Relaxed structures from a DFT study of interstitial O in a stack of monoclinic HfO2(010) between Mo(110) electrodes

They can include metastable forms and reference structures, such as a clean host or a free molecule. Learned potentials proposed many of the starting structures, and made any amorphous part.

A periodic cell (Hf56Mo75O113), relaxed in r2SCAN:
244
Lattice="10.59 0 0 -1.6816 10.0883 0 0.6864 0.2743 29.7696" pbc="T T T"
Mo 3.663 1.579 0.006
Mo 1.243 3.565 0.035
Mo 6.798 7.594 0.022
Mo 9.132 2.863 0.062
Mo 1.384 6.29 0.121
Mo 1.667 8.869 0.078
Mo 8.991 0.181 0.172
Mo 6.677 4.98 0.16
Mo 4.944 0.557 2.138
Mo 7.597 1.207 2.172
Mo -0.215 1.887 2.24
Mo 2.447 2.563 2.197
Mo 5.154 3.236 2.153
Mo 7.899 3.928 2.185
Mo -0.045 4.57 2.205
Mo 2.723 5.265 2.152
Mo 5.387 5.91 2.184
Mo 8.143 6.649 2.212
Mo 0.237 7.23 2.208
Mo 3.007 7.954 2.159
Mo 5.688 8.619 2.171
Mo 8.43 9.31 2.21
Mo 0.53 9.961 2.183
Mo 8.843 0.205 4.415
Mo 0.971 0.882 4.403
Mo 3.686 1.562 4.376
Mo 6.396 2.237 4.377
Mo 9.097 2.899 4.413
Mo 1.229 3.575 4.391
Mo 3.932 4.249 4.374
Mo 6.643 4.929 4.404
Mo 9.356 5.581 4.434
Mo 1.476 6.246 4.381
Mo 4.199 6.939 4.383
Mo 6.918 7.607 4.387
Mo -0.969 8.284 4.442
Mo 1.747 8.951 4.363
Mo 4.45 9.627 4.398
Mo 2.945 7.921 6.54
Mo 4.918 0.525 6.582
Mo 7.627 1.229 6.586
Mo 10.329 1.872 6.615
Mo 2.487 2.574 6.58
Mo 5.177 3.244 6.597
Mo 7.874 3.915 6.645
Mo -0.006 4.584 6.616
Mo 2.694 5.257 6.571
Mo 5.437 5.949 6.613
Mo 0.268 7.289 6.604
Mo 5.667 8.618 6.637
Mo 8.382 9.285 6.65
Mo 0.528 9.991 6.624
Mo 8.092 6.58 6.698
Mo 1.124 0.85 8.744
Mo 6.327 2.232 8.703
Mo 9.152 2.808 8.723
Mo 1.343 3.496 8.736
Mo 4.008 7.023 8.661
Mo 1.755 8.919 8.706
Mo 8.747 0.158 8.804
Mo 3.888 4.331 8.779
Mo 9.477 5.581 8.762
Mo -0.98 8.259 8.797
Mo 4.512 9.688 8.77
Mo 3.796 1.665 8.87
Mo 6.353 5.018 8.925
Mo 1.38 6.151 8.926
Mo 6.982 7.611 8.938
O 9.284 4.174 10.315
O 3.447 8.551 10.261
O 0.325 9.246 10.282
O 6.734 3.473 10.403
O 9.032 1.432 10.493
O 6.658 6.276 10.662
O 3.573 1.433 10.836
O 1.482 6.516 10.914
Hf -0.06 2.669 11.328
Hf -0.291 7.448 11.44
Hf 4.978 7.485 11.354
Hf 5.178 2.601 11.492
Hf 2.628 4.931 11.645
Hf 7.805 4.771 11.757
Hf 2.172 9.753 11.769
Hf 7.481 9.917 11.82
O 5.551 0.791 12.312
O 0.25 0.895 12.304
O 9.595 5.81 12.251
O 4.41 5.885 12.352
O 1.256 3.588 12.552
O 6.112 8.531 12.684
O 8.774 8.509 12.742
O 9.186 3.428 12.844
O 3.841 3.494 12.779
O 0.85 8.503 12.8
O 6.486 3.555 12.927
O 3.473 8.442 12.915
O 8.131 0.88 13.206
O 2.933 0.81 13.283
O 1.822 5.838 13.292
O 7.155 5.945 13.272
Hf 0.054 4.887 13.844
Hf -0.474 9.861 13.902
Hf 4.757 9.853 13.899
Hf 5.311 5.087 14.104
Hf 2.791 2.553 14.356
Hf 7.988 2.612 14.372
Hf 2.034 7.491 14.432
Hf 7.504 7.616 14.388
O -0.106 6.751 14.587
O 1.029 1.559 14.896
O 6.303 1.504 14.968
O 3.617 6.287 15.108
O 1.503 3.997 15.337
O 5.947 6.605 15.252
O 8.79 9.048 15.35
O 4.194 3.863 15.369
O 9.463 3.997 15.352
O 3.46 8.97 15.436
O 6.144 9.045 15.363
O 0.805 9.071 15.426
O 6.812 3.988 15.518
O 8.977 1.566 15.825
O 3.67 1.514 15.865
O 8.324 6.592 15.902
O 1.61 6.759 16.332
Hf 0.148 2.621 16.447
Hf 5.408 2.587 16.525
Hf -0.453 7.526 16.475
Hf 4.722 7.661 16.452
Hf 2.745 5.106 16.764
Hf 8.161 4.849 16.943
Hf 2.063 9.852 16.936
Hf 7.407 9.898 16.895
O 10.803 0.866 17.516
O 4.53 5.94 17.539
O 5.485 0.828 17.576
O 9.958 5.836 17.608
O 1.436 3.491 17.891
O 5.965 8.522 17.922
O 9.377 3.433 18.018
O 4.103 3.479 18.035
O 6.726 3.456 17.997
O 0.657 8.548 18.022
O 8.609 8.504 18.028
O 3.314 8.475 18.072
O 8.149 0.832 18.431
O 2.852 0.863 18.443
O 7.223 5.907 18.405
O 2.091 5.791 18.63
Hf 5.459 4.868 19.038
Hf 0.261 4.829 19.1
Hf -0.598 9.908 19.052
Hf 4.704 9.881 19.069
Hf 2.81 2.631 19.452
Hf 8.099 2.589 19.485
Hf 1.99 7.617 19.513
Hf 7.28 7.645 19.474
O 1.033 1.585 20.098
O 0.204 6.611 20.14
O 5.465 6.624 20.124
O 6.351 1.539 20.155
O 9.521 3.981 20.532
O 8.691 9.03 20.531
O 4.228 4.008 20.568
O 6.867 3.994 20.623
O 3.402 9.032 20.571
O 6.05 9.012 20.632
O 1.591 3.973 20.666
O 0.742 9.035 20.653
O 3.684 1.588 21.038
O 8.997 1.555 21.021
O 8.137 6.596 21.015
O 2.824 6.63 21.133
Hf 0.179 2.593 21.643
Hf 5.468 2.604 21.637
Hf -0.685 7.647 21.64
Hf 4.611 7.62 21.675
Hf 8.169 4.843 22.069
Hf 2.896 4.852 22.118
Hf 2.032 9.904 22.073
Hf 7.325 9.89 22.058
O 10.799 0.819 22.681
O 5.484 0.86 22.734
O 4.684 5.864 22.744
O 9.952 5.87 22.692
O 6.782 3.445 23.132
O 9.414 3.435 23.142
O 1.496 3.474 23.159
O 0.574 8.514 23.158
O 5.856 8.492 23.179
O 8.509 8.481 23.183
O 4.14 3.464 23.27
O 3.218 8.516 23.253
O 8.129 0.787 23.618
O 2.905 0.791 23.691
O 2.049 5.885 23.721
O 7.316 5.879 23.674
Hf 0.228 4.883 24.217
Hf -0.686 9.895 24.233
Hf 4.611 9.905 24.246
Hf 5.562 4.829 24.277
Hf 8.191 2.561 24.627
Hf 2.861 2.567 24.666
Hf 1.872 7.672 24.695
Hf 7.205 7.661 24.672
O 1.096 1.594 25.175
O 0.104 6.646 25.256
O 6.433 1.509 25.359
O 5.425 6.591 25.357
O 9.557 3.994 25.58
O 8.54 9.066 25.657
O 6.962 3.891 25.777
O 4.341 4.038 25.846
O 3.249 9.064 25.787
O 1.641 3.923 25.922
O 0.579 8.984 25.881
O 5.891 8.988 25.896
O 9.258 1.492 26.095
O 3.902 1.681 26.255
O 2.703 6.662 26.35
O 8.009 6.682 26.312
Hf 4.47 7.659 26.793
Hf 0.354 2.555 26.88
Hf 9.752 7.676 26.853
Hf 5.718 2.571 26.959
Hf 8.314 4.821 27.144
Hf 2.987 4.86 27.181
Hf 1.586 10.149 27.216
Hf 7.023 10.051 27.203
O 1.516 1.015 27.612
O 10.056 5.82 27.641
O 7.202 1.289 27.917
O 9.356 3.248 27.933
O 4.557 5.982 28.063
O 6.681 4.079 28.285
O 8.524 9.044 28.323
O 4.958 0.288 28.411
Mo 1.712 1.267 29.637
Mo 10.057 5.992 29.628
Mo 5.041 9.957 29.562
Mo 7.173 2.466 29.747
Mo 4.56 4.462 29.673
Mo 4.987 7.27 29.717
Mo -0.293 8.558 29.714

A periodic cell (Hf56Mo75O113), relaxed in r2SCAN:
244
Lattice="10.59 0 0 -1.6816 10.0883 0 0.6864 0.2743 29.7696" pbc="T T T"
Mo 3.669 1.604 0.003
Mo 1.253 3.59 0.04
Mo 6.81 7.622 0.024
Mo 9.15 2.893 0.064
Mo 1.401 6.316 0.115
Mo 1.683 8.898 0.07
Mo 9.005 0.208 0.172
Mo 6.687 5.011 0.162
Mo 4.958 0.586 2.134
Mo 5.17 3.263 2.15
Mo 2.739 5.294 2.148
Mo 7.614 1.239 2.171
Mo -0.199 1.919 2.241
Mo 2.463 2.596 2.194
Mo 7.918 3.96 2.185
Mo -0.027 4.602 2.203
Mo 5.402 5.94 2.181
Mo 8.161 6.681 2.211
Mo 0.254 7.261 2.202
Mo 3.021 7.984 2.156
Mo 5.703 8.651 2.171
Mo 8.446 9.343 2.204
Mo 0.545 9.991 2.178
Mo 8.864 0.243 4.415
Mo 0.989 0.913 4.401
Mo 3.702 1.593 4.371
Mo 6.413 2.271 4.374
Mo 9.115 2.937 4.412
Mo 1.246 3.608 4.392
Mo 3.952 4.284 4.368
Mo 6.662 4.965 4.403
Mo 9.376 5.617 4.432
Mo 1.492 6.279 4.378
Mo 4.215 6.973 4.38
Mo 6.937 7.641 4.381
Mo -0.952 8.318 4.44
Mo 1.764 8.983 4.36
Mo 4.469 9.662 4.396
Mo 2.961 7.955 6.532
Mo 4.933 0.555 6.577
Mo 7.65 1.268 6.583
Mo 10.349 1.913 6.628
Mo 2.511 2.613 6.568
Mo 5.193 3.278 6.586
Mo 7.898 3.956 6.644
Mo 0.015 4.625 6.619
Mo 2.714 5.286 6.572
Mo 5.458 5.984 6.604
Mo 0.286 7.326 6.607
Mo 5.686 8.655 6.632
Mo 8.397 9.317 6.645
Mo 0.546 10.024 6.617
Mo 8.114 6.628 6.698
Mo 4.026 7.043 8.64
Mo 1.103 0.916 8.697
Mo 6.345 2.258 8.681
Mo 9.167 2.864 8.744
Mo 1.768 8.94 8.702
Mo 8.764 0.201 8.797
Mo 1.363 3.55 8.752
Mo 3.911 4.354 8.766
Mo 9.495 5.629 8.765
Mo -0.94 8.313 8.811
Mo 4.538 9.717 8.768
Mo 3.796 1.688 8.852
Mo 6.393 5.047 8.91
Mo 7.009 7.641 8.931
Mo 1.4 6.17 8.953
O 3.466 8.568 10.235
O 6.783 3.495 10.366
O 9.373 4.238 10.351
O 0.444 9.164 10.37
O 9.048 1.48 10.5
O 6.703 6.287 10.66
O 3.585 1.41 10.823
O 1.454 6.472 10.974
Hf 4.975 7.438 11.302
Hf 5.238 2.511 11.445
Hf -0.021 2.664 11.356
Hf -0.323 7.422 11.448
Hf 2.628 4.913 11.663
Hf 7.878 4.749 11.758
Hf 2.1 9.731 11.787
Hf 7.448 9.923 11.787
O 4.418 5.806 12.248
O 5.534 0.721 12.317
O 0.263 0.856 12.27
O 9.645 5.838 12.453
O 6.046 8.541 12.614
O 1.31 3.544 12.652
O 3.941 3.444 12.789
O 9.229 3.393 12.83
O 6.573 3.471 12.84
O 8.682 8.488 12.756
O 3.383 8.384 12.904
O 0.758 8.451 12.866
O 8.139 0.827 13.219
O 2.889 0.785 13.289
O 7.135 5.879 13.27
O 1.967 5.805 13.401
Hf 5.368 4.888 13.949
Hf -0.547 9.863 13.907
Hf 0.125 4.859 13.964
Hf 4.704 9.781 13.964
Hf 2.741 2.565 14.333
Hf 7.271 7.643 14.285
Hf 8.013 2.556 14.355
Hf 2.074 7.587 14.413
O 5.339 6.761 14.733
O 0.977 1.547 14.892
O 6.275 1.476 14.946
O 0.205 6.589 14.994
O 4.11 3.976 15.338
O 9.406 3.973 15.344
O 8.723 9.021 15.323
O 6.766 3.909 15.386
O 0.766 9.006 15.437
O 3.412 8.979 15.416
O 6.112 9.023 15.402
O 1.462 3.935 15.455
O 8.937 1.521 15.837
O 3.637 1.563 15.836
O 8.088 6.633 15.78
O 2.917 6.493 15.9
Hf 0.05 2.586 16.485
Hf 5.39 2.606 16.487
Hf -0.706 7.627 16.493
Hf 4.68 7.317 16.678
Hf 7.9 4.943 16.926
Hf 2.045 9.881 16.91
Hf 7.306 9.863 16.924
Hf 2.727 4.798 17.013
O 5.84 5.661 17.006
O 10.748 0.825 17.532
O 9.725 5.875 17.497
O 5.447 0.874 17.561
O 0.593 8.506 17.931
O 1.347 3.429 17.986
O 6.671 3.388 17.989
O 9.288 3.432 17.995
O 4.027 3.485 17.994
O 5.904 8.456 17.998
O 8.538 8.489 18.028
O 3.225 8.565 18.047
O 1.551 5.926 18.208
O 3.905 6.122 18.286
O 8.089 0.815 18.426
O 2.811 0.853 18.427
O 7.489 5.783 18.761
Hf 0.02 4.848 19.006
Hf 5.479 4.974 18.992
Hf -0.6 9.88 19.052
Hf 4.654 9.876 19.059
Hf 1.996 7.499 19.41
Hf 2.767 2.588 19.515
Hf 8.025 2.597 19.48
Hf 7.297 7.626 19.561
O 1.041 1.533 20.144
O 0.133 6.579 20.127
O 6.31 1.52 20.163
O 5.565 6.605 20.238
O 4.184 3.967 20.546
O 9.44 3.972 20.544
O 8.705 9.019 20.538
O 1.53 3.993 20.618
O 0.78 8.97 20.589
O 3.414 8.999 20.572
O 6.82 3.96 20.666
O 6.035 9.029 20.661
O 3.661 1.547 21.044
O 8.984 1.54 20.995
O 2.819 6.571 21.038
O 8.112 6.654 21.175
Hf 0.136 2.606 21.623
Hf 5.438 2.605 21.636
Hf -0.674 7.621 21.65
Hf 4.605 7.622 21.677
Hf 2.028 9.855 22.044
Hf 2.868 4.831 22.083
Hf 8.133 4.838 22.081
Hf 7.313 9.898 22.064
O 5.46 0.843 22.736
O 10.773 0.84 22.692
O 9.953 5.845 22.697
O 4.637 5.858 22.757
O 9.391 3.426 23.148
O 1.477 3.464 23.137
O 0.569 8.511 23.143
O 6.751 3.44 23.159
O 3.204 8.49 23.248
O 5.843 8.483 23.197
O 8.506 8.501 23.21
O 4.115 3.454 23.261
O 8.103 0.789 23.617
O 2.886 0.776 23.672
O 2.027 5.883 23.697
O 7.298 5.866 23.714
Hf 0.221 4.87 24.211
Hf -0.699 9.898 24.22
Hf 4.593 9.905 24.238
Hf 5.533 4.837 24.274
Hf 2.845 2.546 24.642
Hf 8.171 2.562 24.628
Hf 1.859 7.659 24.687
Hf 7.194 7.663 24.675
O 1.081 1.593 25.174
O 0.092 6.644 25.253
O 6.422 1.497 25.371
O 5.407 6.595 25.368
O 9.547 3.993 25.586
O 8.529 9.073 25.675
O 6.953 3.881 25.798
O 3.232 9.064 25.785
O 1.637 3.921 25.917
O 4.341 4.038 25.852
O 0.571 8.984 25.876
O 5.881 8.991 25.905
O 9.252 1.495 26.096
O 3.893 1.683 26.24
O 2.695 6.656 26.341
O 8 6.688 26.326
Hf 4.457 7.668 26.791
Hf 9.749 7.679 26.845
Hf 0.345 2.558 26.871
Hf 5.711 2.567 26.956
Hf 8.307 4.825 27.141
Hf 2.985 4.858 27.169
Hf 7.028 10.049 27.194
Hf 1.589 10.15 27.202
O 1.525 1.031 27.612
O 10.054 5.824 27.641
O 7.217 1.307 27.925
O 9.352 3.256 27.941
O 4.541 6.002 28.072
O 6.667 4.105 28.302
O 8.534 9.071 28.331
O 4.965 0.323 28.397
Mo 1.725 1.292 29.632
Mo 10.071 6.016 29.621
Mo 5.048 9.985 29.561
Mo 7.195 2.49 29.748
Mo 4.584 4.483 29.661
Mo 5 7.297 29.716
Mo -0.277 8.58 29.707

A periodic cell (Hf56Mo75O113), relaxed in r2SCAN:
244
Lattice="10.59 0 0 -1.6816 10.0883 0 0.6864 0.2743 29.7696" pbc="T T T"
Mo 3.676 1.588 0.01
Mo 1.257 3.574 0.047
Mo 6.813 7.605 0.024
Mo 9.149 2.876 0.065
Mo 1.399 6.299 0.122
Mo 1.68 8.881 0.08
Mo 9.007 0.191 0.171
Mo 6.69 4.99 0.162
Mo 4.96 0.569 2.138
Mo 7.615 1.218 2.172
Mo -0.199 1.898 2.244
Mo 2.464 2.575 2.199
Mo 5.172 3.246 2.153
Mo 7.917 3.94 2.186
Mo -0.027 4.582 2.208
Mo 2.742 5.276 2.153
Mo 5.404 5.921 2.185
Mo 8.16 6.66 2.213
Mo 0.254 7.241 2.208
Mo 3.023 7.965 2.16
Mo 5.705 8.631 2.172
Mo 8.447 9.323 2.208
Mo 0.546 9.971 2.183
Mo 8.862 0.218 4.417
Mo 0.991 0.894 4.406
Mo 3.705 1.573 4.375
Mo 6.415 2.249 4.377
Mo 9.117 2.912 4.417
Mo 1.248 3.587 4.395
Mo 3.951 4.26 4.375
Mo 6.663 4.941 4.404
Mo 9.376 5.594 4.436
Mo 1.493 6.257 4.384
Mo 4.219 6.951 4.383
Mo 6.938 7.619 4.386
Mo -0.951 8.296 4.442
Mo 1.765 8.962 4.363
Mo 4.471 9.639 4.399
Mo 2.963 7.933 6.538
Mo 4.938 0.533 6.578
Mo 7.651 1.242 6.589
Mo 10.347 1.888 6.623
Mo 2.507 2.587 6.586
Mo 5.198 3.258 6.594
Mo 7.899 3.929 6.647
Mo 0.016 4.598 6.622
Mo 2.714 5.268 6.575
Mo 5.458 5.96 6.612
Mo 0.289 7.3 6.608
Mo 5.687 8.629 6.638
Mo 0.545 10.002 6.62
Mo 8.112 6.595 6.696
Mo 8.402 9.299 6.652
Mo 1.142 0.865 8.74
Mo 6.354 2.237 8.686
Mo 9.184 2.821 8.747
Mo 1.361 3.515 8.744
Mo 4.023 7.025 8.657
Mo 1.782 8.934 8.706
Mo 8.768 0.167 8.809
Mo 3.81 1.67 8.848
Mo 3.908 4.347 8.785
Mo 9.494 5.589 8.762
Mo -0.957 8.279 8.793
Mo 4.535 9.693 8.774
Mo 6.386 5.026 8.923
Mo 1.398 6.164 8.947
Mo 7.01 7.616 8.938
O 3.469 8.545 10.247
O 9.383 4.189 10.342
O 0.354 9.255 10.287
O 6.805 3.479 10.37
O 9.078 1.443 10.501
O 6.692 6.277 10.677
O 3.554 1.484 10.833
O 1.447 6.498 10.959
Hf 5.001 7.463 11.317
Hf 5.223 2.57 11.428
Hf -0.015 2.653 11.383
Hf -0.344 7.448 11.425
Hf 7.892 4.767 11.744
Hf 2.644 4.962 11.667
Hf 2.102 9.791 11.74
Hf 7.461 9.915 11.828
O 5.541 0.769 12.27
O 0.255 0.855 12.322
O 9.645 5.825 12.349
O 4.419 5.882 12.335
O 1.322 3.589 12.601
O 6.061 8.536 12.673
O 9.238 3.41 12.847
O 3.947 3.488 12.792
O 0.755 8.524 12.779
O 8.691 8.467 12.765
O 6.574 3.495 12.858
O 3.387 8.455 12.905
O 8.129 0.873 13.219
O 2.912 0.786 13.292
O 7.169 5.884 13.289
O 1.95 5.854 13.395
Hf 0.122 4.916 13.948
Hf 4.717 9.864 13.906
Hf 5.382 4.876 13.958
Hf -0.546 9.826 13.969
Hf 2.758 2.553 14.328
Hf 2.003 7.668 14.336
Hf 8.009 2.611 14.37
Hf 7.355 7.606 14.369
O 0.045 6.755 14.745
O 1 1.528 14.905
O 6.269 1.539 14.937
O 5.486 6.641 14.955
O 1.486 3.91 15.343
O 4.109 3.982 15.344
O 9.411 4.019 15.346
O 8.692 9.008 15.331
O 6.081 9.02 15.372
O 3.433 9.061 15.399
O 6.741 3.99 15.481
O 0.785 9.025 15.475
O 8.952 1.573 15.819
O 3.635 1.552 15.857
O 8.195 6.532 15.857
O 2.8 6.672 15.862
Hf 0.105 2.636 16.472
Hf 5.348 2.601 16.505
Hf 4.599 7.632 16.508
Hf -0.589 7.337 16.661
Hf 2.624 4.948 16.931
Hf 2.026 9.876 16.948
Hf 7.352 9.898 16.88
Hf 8.029 4.833 17.006
O 0.57 5.669 17.004
O 10.763 0.881 17.52
O 4.463 5.87 17.492
O 5.451 0.857 17.572
O 5.902 8.53 17.911
O 1.391 3.4 17.979
O 4.007 3.448 18.024
O 6.657 3.445 17.994
O 9.329 3.497 17.967
O 0.631 8.457 18.016
O 8.536 8.576 17.997
O 3.268 8.508 18.071
O 6.856 5.943 18.219
O 9.216 6.14 18.253
O 2.812 0.831 18.445
O 8.11 0.862 18.406
O 2.223 5.79 18.771
Hf 5.33 4.858 19.027
Hf 0.197 4.988 18.98
Hf -0.629 9.893 19.036
Hf 4.704 9.89 19.066
Hf 7.302 7.53 19.395
Hf 2.736 2.61 19.499
Hf 8.077 2.6 19.491
Hf 2.017 7.634 19.577
O 1.018 1.538 20.13
O 5.427 6.594 20.137
O 6.35 1.536 20.172
O 0.28 6.618 20.219
O 9.484 3.979 20.495
O 8.711 9.002 20.516
O 4.164 3.98 20.591
O 6.828 3.999 20.607
O 3.421 9.033 20.584
O 6.08 8.974 20.591
O 1.54 3.974 20.678
O 0.748 9.049 20.659
O 8.983 1.544 20.994
O 3.676 1.562 21.046
O 8.12 6.579 20.999
O 2.82 6.665 21.213
Hf 0.146 2.62 21.616
Hf 5.444 2.603 21.638
Hf -0.69 7.652 21.643
Hf 4.632 7.609 21.679
Hf 8.152 4.834 22.045
Hf 7.324 9.872 22.022
Hf 2.863 4.851 22.119
Hf 2.028 9.898 22.088
O 10.776 0.828 22.679
O 5.47 0.867 22.749
O 9.924 5.869 22.697
O 4.679 5.85 22.751
O 6.767 3.44 23.127
O 9.396 3.434 23.13
O 1.474 3.476 23.171
O 0.566 8.513 23.165
O 5.858 8.492 23.175
O 8.5 8.479 23.178
O 4.121 3.462 23.278
O 3.218 8.523 23.28
O 8.118 0.783 23.595
O 2.886 0.791 23.696
O 2.034 5.88 23.744
O 7.307 5.874 23.672
Hf 0.209 4.889 24.208
Hf -0.703 9.905 24.217
Hf 4.612 9.905 24.24
Hf 5.554 4.829 24.271
Hf 8.185 2.551 24.609
Hf 2.844 2.568 24.663
Hf 1.864 7.674 24.7
Hf 7.201 7.655 24.662
O 1.082 1.592 25.18
O 0.089 6.651 25.26
O 6.437 1.503 25.363
O 5.418 6.593 25.357
O 9.555 3.985 25.577
O 8.533 9.065 25.655
O 6.964 3.884 25.775
O 3.24 9.07 25.808
O 1.64 3.916 25.943
O 4.346 4.043 25.858
O 0.573 8.986 25.887
O 5.888 8.987 25.894
O 9.252 1.49 26.092
O 3.905 1.687 26.252
O 8.002 6.681 26.314
O 2.699 6.664 26.358
Hf 4.468 7.662 26.791
Hf 9.746 7.68 26.845
Hf 0.348 2.548 26.877
Hf 5.722 2.573 26.949
Hf 8.316 4.819 27.132
Hf 2.99 4.863 27.178
Hf 7.025 10.047 27.195
Hf 1.602 10.149 27.204
O 1.534 1.027 27.617
O 10.053 5.823 27.642
O 7.212 1.294 27.921
O 9.356 3.251 27.94
O 4.556 5.993 28.072
O 6.684 4.089 28.288
O 8.533 9.058 28.323
O 4.967 0.299 28.414
Mo 1.727 1.277 29.637
Mo 10.072 6.002 29.622
Mo 5.052 9.967 29.563
Mo 7.193 2.476 29.745
Mo 4.577 4.472 29.672
Mo 5.003 7.281 29.719
Mo -0.278 8.566 29.714
